Relaxed crystal structures

Ce2Ni4AlSi3 (P-4m2), relaxed in r2SCAN:
{"group": "P-4m2", "cell": {"a": 4.008, "c": 9.63}, "sites": [["Ce", "2g", 0, 0.5, 0.2449], ["Ni", "1a", 0, 0, 0], ["Ni", "1b", 0.5, 0.5, 0], ["Ni", "2g", 0, 0.5, 0.6344], ["Al", "1c", 0.5, 0.5, 0.5], ["Si", "1d", 0, 0, 0.5], ["Si", "2g", 0, 0.5, 0.8753]]}

Ce3Ni6Si2 (Im-3m), relaxed in r2SCAN:
{"group": "Im-3m", "cell": {"a": 8.77}, "sites": [["Ce", "12e", 0.2821, 0, 0], ["Ni", "24h", 0, 0.3361, 0.3361], ["Si", "8c", 0.25, 0.25, 0.25]]}
